Relaxed structures: amorphous Si80Ta20 oxide

A learned potential made each cell by melting and quenching, and set its density. DFT then relaxed only the atoms.

A cell of the glass (O55Si20Ta6), relaxed in r2SCAN:
81
Lattice="10.806 0 0 0 10.806 0 0 0 10.806" pbc="T T T"
Si 6.591 6.025 0.146
O 8.788 10.552 0.165
O 3.338 3.594 0.425
O 6.359 7.591 0.523
O 0.691 0.084 0.847
Si 5.688 1.133 0.874
O 1.906 8.55 1.033
O 6.738 2.346 1.143
O 6.051 10.366 1.089
O 2.953 6.056 1.227
O 7.241 5.157 1.392
Si 5.962 8.794 1.546
Ta 9.942 10.556 1.681
O 4.348 1.458 1.772
Si 3.686 2.923 1.85
O 4.435 8.514 2.057
Ta 2.816 7.557 2.371
Ta 6.699 3.707 2.549
O 4.85 3.864 2.603
O 9.336 1.192 2.715
O 2.358 2.954 2.734
O 7.121 8.632 2.658
O 10.126 9.263 3.005
O 7.016 2.065 3.562
O 1.265 7.771 3.639
Si 8.271 1.193 3.984
O 3.624 6.863 4.016
Si 7.398 8.964 4.206
Si 2.137 3.161 4.314
O 7.201 4.503 4.257
O 7.862 10.503 4.368
O 0.616 2.753 4.586
O 8.63 8.033 4.721
Ta 10.554 8.194 4.728
O 2.59 4.637 4.768
O 5.95 8.829 4.931
O 3.059 2.087 5.102
O 9.006 1.849 5.236
Si 3.642 5.822 5.232
O 5.169 5.377 5.467
Si 6.45 4.439 5.709
O 5.027 0.42 5.844
Si 10.373 2.465 5.783
O 10.683 6.563 5.795
O 5.894 2.947 6.05
O 0.028 9.567 6.007
Si 5.374 9.701 6.177
O 10.007 3.93 6.321
Ta 4.286 2.092 6.5
O 3.163 6.269 6.737
O 0.158 1.34 6.802
Si 10.586 5.33 6.891
O 4.064 8.985 6.857
O 7.304 4.791 7.033
O 6.609 9.654 7.243
O 3.556 3.736 7.322
Si 0.021 10.611 7.339
O 7.679 7.273 7.372
O 1.166 4.919 7.575
Si 2.75 5.065 7.772
O 3.693 1.227 8.064
O 9.578 5.704 8.095
Si 7.977 5.844 8.058
Si 6.87 8.383 8.197
O 9.446 10.447 8.212
O 1.19 10.273 8.376
Si 4.155 8.623 8.454
O 5.451 7.636 8.604
O 4.81 9.922 9.179
O 2.953 5.414 9.343
O 2.785 8.335 9.258
Si 4.107 0.53 9.442
O 7.821 8.8 9.427
O 7.46 5.797 9.6
Si 9.149 9.678 9.624
O 10.506 8.904 10.098
O 5.246 1.41 10.151
Ta 1.57 9.568 10.204
O 2.827 0.197 10.359
O 5.143 5.379 10.71
Si 3.57 5.144 10.799

A cell of the glass (O52Si21Ta4), relaxed in r2SCAN:
77
Lattice="10.6377 0 0 0 10.6377 0 0 0 10.6377" pbc="T T T"
O 1.264 1.601 0.312
Ta 1.297 3.57 0.611
O 0.021 9.885 0.64
O 8.094 1.125 0.875
Si 8.295 2.723 1.037
O 4.416 1.546 1.216
O 1.279 5.345 1.427
Si 7.49 7.36 1.477
O 8.725 8.381 1.523
O 9.749 3.016 1.892
O 7.118 3.404 1.91
Si 10.152 9.019 1.892
O 7.854 5.891 2.047
O 2.2 2.905 2.176
O 0.526 7.821 2.191
O 3.097 8.285 2.44
Si 3.438 1.907 2.456
O 6.382 7.899 2.522
Ta 2.002 6.675 2.648
O 2.877 0.45 2.939
Si 7.334 4.64 2.939
O 3.528 5.481 2.906
O 9.995 9.999 3.175
Si 3.455 9.62 3.324
O 4.346 2.835 3.443
O 8.428 1.521 3.538
Si 9.402 2.823 3.534
O 5.045 9.842 3.454
O 5.962 4.904 3.734
Si 4.396 4.425 3.789
Si 6.249 8.849 3.825
O 8.559 4.158 3.93
Si 8.825 0.038 4.07
O 7.57 9.707 4.096
O 1.393 6.553 4.415
O 10.615 2.478 4.544
O 2.911 9.249 4.789
O 5.945 8.069 5.21
O 3.807 4.539 5.283
O 9.402 0.316 5.558
O 1.314 0.497 5.768
Si 10.61 1.384 5.793
Si 1.122 6.871 6.005
Si 2.054 9.725 6.044
O 7.658 6.385 6.236
O 1.072 8.461 6.328
O 10.327 6.271 6.428
Si 6.277 7.202 6.528
Si 3.725 5.33 6.668
O 2.338 6.16 6.801
O 4.999 6.286 6.81
O 10.4 2.191 7.159
Si 8.927 6.014 7.18
O 3.066 10.022 7.275
O 8.845 4.454 7.585
O 3.813 4.253 7.847
O 6.515 8.003 7.933
O 2.63 1.893 8.216
O 7.803 1.662 8.274
Si 2.647 0.287 8.543
Ta 9.368 2.964 8.597
O 8.797 6.876 8.555
Si 3.511 3.093 8.877
O 1.202 10.392 9.006
Si 7.631 7.858 9.11
O 8.28 9.335 9.3
O 4.855 2.381 9.431
O 9.789 1.101 9.599
Ta 7.866 0.483 9.696
O 0.12 3.672 9.693
O 3.617 0.05 9.801
O 6.076 0.2 10.194
O 8.285 3.356 10.213
O 2.79 3.797 10.166
Si 0.453 0.414 10.277
Si 4.738 1.056 10.373
O 7.042 7.332 10.541

A cell of the glass (O55Si20Ta6), relaxed in r2SCAN:
81
Lattice="10.806 0 0 0 10.806 0 0 0 10.806" pbc="T T T"
Ta 5.159 2.304 0.236
Ta 2.566 10.615 0.188
O 3.492 1.566 0.463
O 2.225 8.795 0.683
O 6.334 0.973 0.804
O 5.089 4.082 0.773
Ta 5.802 9.807 0.987
Ta 4.934 6.122 1.098
O 9.162 8.18 1.24
Si 9.597 2.468 1.261
O 10.663 3.739 1.283
O 3.142 6.414 1.439
O 5.43 7.954 1.382
O 1.569 0.349 1.656
Si 2.192 7.7 1.901
O 9.997 1.104 2.038
O 0.753 7.122 2.245
O 8.574 3.296 2.27
Si 9.79 4.426 2.541
O 9.23 5.915 2.602
Si 0.347 0.204 2.74
O 5.922 5.674 2.684
O 4.986 10.451 2.654
Ta 9.855 7.746 3.006
O 10.736 9.499 2.972
O 2.864 8.373 3.23
O 10.736 4.131 3.813
O 5.462 1.969 4.008
O 8.355 8.782 3.988
Si 4.965 0.409 4.114
O 0.863 0.769 4.157
Si 5.456 5.763 4.221
O 3.897 6.215 4.246
Si 3.24 7.644 4.634
O 3.436 0.574 4.751
O 10.352 7.133 4.791
O 6.171 10.527 4.938
O 5.52 4.371 4.974
O 6.295 6.834 5.096
Si 1.995 1.22 5.21
O 1.845 2.859 5.242
Si 5.875 2.863 5.3
Si 0.463 3.752 5.272
O 4.32 8.476 5.512
Ta 7.875 9.72 5.508
O 8.734 0.611 5.649
O 1.992 7.403 5.577
O 7.433 2.832 5.696
O 10.092 2.884 5.973
Si 0.588 6.73 5.954
O 0.742 5.114 6.093
Si 5.598 7.769 6.243
Si 8.73 2.09 6.296
O 4.967 2.412 6.583
O 1.557 0.755 6.735
O 6.678 8.82 6.748
O 9.193 9.058 6.755
O 0.233 7.359 7.412
O 5.098 6.87 7.484
O 8.625 6.601 7.755
Si 9.581 7.928 7.823
O 8.624 2.047 7.926
Si 4.361 2.904 7.986
O 4.263 4.503 8.135
Si 1.568 1.423 8.218
O 2.896 2.327 8.285
Si 5.291 5.681 8.535
O 6.764 4.995 8.562
O 0.3 2.329 8.67
Si 8.22 5.592 8.947
Si 9.565 2.739 9.052
O 9.262 4.349 9.095
O 5.329 2.337 9.189
O 1.733 0.233 9.37
O 9.478 8.492 9.356
O 5.009 6.272 10.015
O 8.046 6.531 10.289
O 9.197 2.142 10.527
Si 8.499 8.094 10.604
O 4.404 10.02 10.614
O 7.251 9.173 10.718

A cell of the glass (O52Si21Ta4), relaxed in r2SCAN:
77
Lattice="10.6377 0 0 0 10.6377 0 0 0 10.6377" pbc="T T T"
O 2.802 6.582 0.145
Si 3.314 8.118 0.133
O 6.292 10.532 0.136
O 6.78 4.11 0.17
Si 9.432 7.002 0.184
O 9.484 3.471 0.619
O 8.515 5.889 0.917
Si 0.426 3.248 0.956
Si 8.147 4.321 1.028
O 1.223 4.659 1.078
O 9.868 8.047 1.323
Si 6.66 0.056 1.691
O 3.405 8.594 1.711
O 8.237 10.474 1.886
O 6.342 1.558 2.184
O 0.697 2.528 2.351
O 7.763 3.839 2.521
Ta 9.727 9.494 2.529
O 5.802 9.558 2.505
O 0.552 10.429 2.465
Si 4.246 9.352 2.885
O 3.589 0.177 3.127
Si 6.962 2.627 3.231
Si 1.001 3.043 3.83
O 1.824 4.436 3.865
O 5.697 3.276 3.998
O 7.946 1.841 4.251
O 9.437 9.018 4.301
O 4.14 8.806 4.469
O 1.919 1.967 4.626
O 10.246 3.094 4.602
Ta 2.686 0.304 4.792
O 2.961 6.643 4.912
O 1.384 9.714 5.052
Si 2.525 5.109 5.158
Si 9.183 2.073 5.281
Si 5.354 3.726 5.496
O 3.831 4.268 5.594
O 9.805 0.662 5.749
Si 3.831 7.744 5.714
O 6.395 4.876 5.968
O 10.615 7.441 6.006
Ta 10.265 9.396 6.052
O 3.679 0.58 6.328
O 1.424 5.108 6.324
O 5.108 7.053 6.408
O 5.432 2.444 6.469
O 8.649 2.973 6.502
Si 0.441 6.238 6.963
O 3.127 8.488 6.964
Si 6.182 6.043 7.076
O 8.85 9.115 7.286
O 7.499 6.906 7.361
O 9.816 5.351 7.476
O 0.836 9.583 7.603
Si 9.313 3.82 7.697
Ta 4.363 1.664 7.848
O 0.008 2.996 8.148
O 1.339 7.004 8.099
Si 1.929 8.522 8.096
O 2.657 2.343 8.231
Si 7.946 8.191 8.229
O 5.801 5.28 8.48
O 6.662 9.098 8.566
O 8.053 3.88 8.704
O 4.656 0.076 8.804
O 5.49 2.737 9.004
Si 1.398 3.078 8.963
Si 6.514 3.989 9.214
O 1.862 4.613 9.219
O 8.635 7.732 9.619
O 2.387 8.858 9.638
Si 5.605 9.663 9.609
O 0.137 6.379 10.219
O 4.816 8.384 10.215
O 1.103 2.385 10.399
Si 1.538 5.624 10.454

A cell of the glass (O55Si20Ta6), relaxed in r2SCAN:
81
Lattice="10.806 0 0 0 10.806 0 0 0 10.806" pbc="T T T"
O 8.426 0.011 0.043
O 5.763 4.943 0.061
O 0.715 9.881 0.174
Si 1.841 4.848 0.377
O 5.82 10.417 0.38
O 6.81 2.217 0.459
O 3.288 9.215 0.716
Si 6.459 3.745 0.969
O 1.684 1.432 1.134
O 3.209 4.782 1.258
Si 1.744 9.243 1.263
O 7.876 4.446 1.423
Si 8.059 6.082 1.45
O 1.173 7.731 1.446
O 0.701 5.182 1.487
O 9.498 6.657 1.88
O 5.334 3.479 2.09
Si 0.294 6.594 2.194
Si 3.862 3.982 2.536
O 6.921 6.596 2.462
O 1.576 10.086 2.617
O 3.972 0.373 2.718
O 2.901 2.802 3.012
Ta 1.973 1.149 3.055
O 5.38 8.612 3.153
O 7.439 10.309 3.279
Ta 5.375 10.513 3.646
O 0.284 1.964 3.734
Si 6.387 7.483 3.701
O 0.6 6.761 3.775
O 4.067 4.829 3.91
O 9.954 9.049 4.069
O 5.968 1.423 4.275
Si 8.376 9.497 4.303
O 8.517 2.287 4.468
O 7.623 8.085 4.536
O 6.502 3.934 4.692
O 5.736 6.513 4.799
O 2.291 0.628 4.884
Si 10.071 2.293 4.939
Si 5.29 4.99 4.949
Si 6.986 2.405 4.991
Ta 0.393 8.077 5.22
O 2.137 8.808 5.151
O 4.497 10.076 5.275
O 10.217 3.8 5.67
Si 2.907 10.166 5.652
O 8.373 10.305 5.734
O 9.707 6.749 5.862
O 10.282 1.26 6.173
O 4.955 4.836 6.544
O 10.73 9.438 6.492
O 6.946 2.057 6.593
Si 9.672 10.64 6.627
Ta 9.401 5.173 6.658
O 7.597 4.968 7.026
O 1.179 7.169 7.11
O 2.708 10.392 7.249
O 4.605 1.324 7.739
Si 6.082 4.863 7.705
Si 6.084 1.931 7.954
O 9.327 10.681 8.207
Si 3.545 0.3 8.429
O 10.146 5.476 8.365
O 6.006 3.465 8.521
O 5.98 6.164 8.651
Ta 0.547 6.901 8.779
O 6.793 0.967 9.041
O 4.274 9.887 9.212
O 10.402 8.4 9.291
O 2.626 1.171 9.44
O 0.051 1.313 9.849
Ta 10.03 10.413 9.924
O 1.75 6.028 10.005
Si 6.126 6.424 10.25
Si 1.509 1.844 10.415
O 1.574 3.477 10.352
Si 6.929 0.711 10.637
O 5.281 7.784 10.58
Si 4.674 9.309 10.674
O 7.664 6.664 10.769

A cell of the glass (O52Si21Ta4), relaxed in r2SCAN:
77
Lattice="10.6377 0 0 0 10.6377 0 0 0 10.6377" pbc="T T T"
O 0.084 0.733 0.05
O 10.242 8.815 0.033
O 8.145 10.416 0.231
Ta 6.132 3.853 0.509
Si 7.211 6.288 0.499
O 0.357 6.005 0.588
Si 9.72 10.226 0.639
O 3.648 7.802 0.825
O 1.276 3.599 0.857
O 7.286 2.703 1.083
O 4.33 1.255 1.301
O 6.031 5.627 1.422
O 8.551 6.498 1.394
O 5.573 9.336 1.396
Si 10.018 6.068 1.875
Si 4.276 8.632 2.088
O 10.306 2.102 2.332
Si 0.547 3.423 2.303
O 9.714 10.214 2.251
O 10.106 4.6 2.555
Si 4.842 1.683 2.73
O 5.152 3.34 2.658
O 3.161 9.709 2.664
O 10.583 7.049 3.029
Si 10.095 0.804 3.234
O 6.195 0.957 3.262
O 4.613 7.641 3.346
O 1.703 3.343 3.433
O 3.588 1.407 3.712
Si 2.595 0.119 3.795
O 0.979 0.443 3.768
O 8.776 1.159 4.183
Si 5.45 4.02 4.183
O 5.955 5.545 4.281
Si 0.769 6.892 4.409
Si 7.174 1.438 4.484
O 1.757 5.628 4.505
O 1.758 8.159 4.498
Si 2.322 4.129 4.706
Si 5.344 7.023 4.666
O 6.583 2.971 4.781
O 3.941 4.019 4.802
O 6.434 8.117 5.151
O 2.832 10.274 5.339
O 10.411 6.961 5.704
O 6.832 0.479 5.776
Si 1.898 9.067 5.832
O 4.416 6.756 6.011
O 1.756 3.566 6.112
O 0.393 9.463 6.266
O 8.558 8.765 6.404
Ta 6.792 9.404 6.572
Si 10.034 8.232 6.656
O 9.574 3.688 6.988
O 2.524 8.213 7.047
O 5.001 9.009 7.155
Si 4.046 7.724 7.28
Ta 0.539 3.456 7.571
O 10.251 7.87 8.216
O 0.645 1.735 8.323
O 7.093 9.545 8.467
O 4.14 7.109 8.802
O 1.233 9.909 8.911
O 0.905 4.607 9.04
Si 0.536 8.521 9.369
Si 1.194 0.769 9.491
O 1.748 7.551 9.689
O 5.188 0.196 9.772
O 2.692 1.235 9.902
O 4.845 2.878 10.047
O 7.285 5.005 10.093
Si 3.184 7.017 10.137
Si 4.249 1.387 10.335
Ta 6.573 9.58 10.324
O 6.872 7.687 10.405
O 2.903 5.461 10.537
Si 1.361 4.922 10.557
